Relaxed structures from a DFT study of a free-standing 0.65 nm diameter [100] nanowire of Al3Sc (Pm-3m); 8 atoms per repeat

They can include metastable forms, forms that only their symmetry keeps from distorting, and reference structures, such as a clean host or a free molecule. Many lattices were held, and may come from another functional.

A wire (6 Al and 2 Sc atoms), relaxed in PBEsol:
8
Lattice="4.0866 0 0 0 16.8 0 0 -8.4 14.5492" pbc="T F F"
Sc 0 3.939 5.467
Al 2.043 1.952 5.568
Al 2.043 5.968 6.011
Al 0 1.957 7.472
Al 0.001 6.108 7.518
Al 2.043 3.69 7.582
Al 2.043 5.964 9.099
Sc 0 4.022 9.48

A wire (6 Al and 2 Sc atoms, spin-polarized), relaxed in r2SCAN:
8
Lattice="4.0866 0 0 0 16.8 0 0 -8.4 14.5492" pbc="T F F"
Sc 0 3.95 5.426
Al 2.043 1.94 5.591
Al 2.043 5.986 6.041
Al 0 1.944 7.473
Al 0 6.117 7.521
Al 2.043 3.676 7.576
Al 2.043 5.971 9.074
Sc 0 4.017 9.494
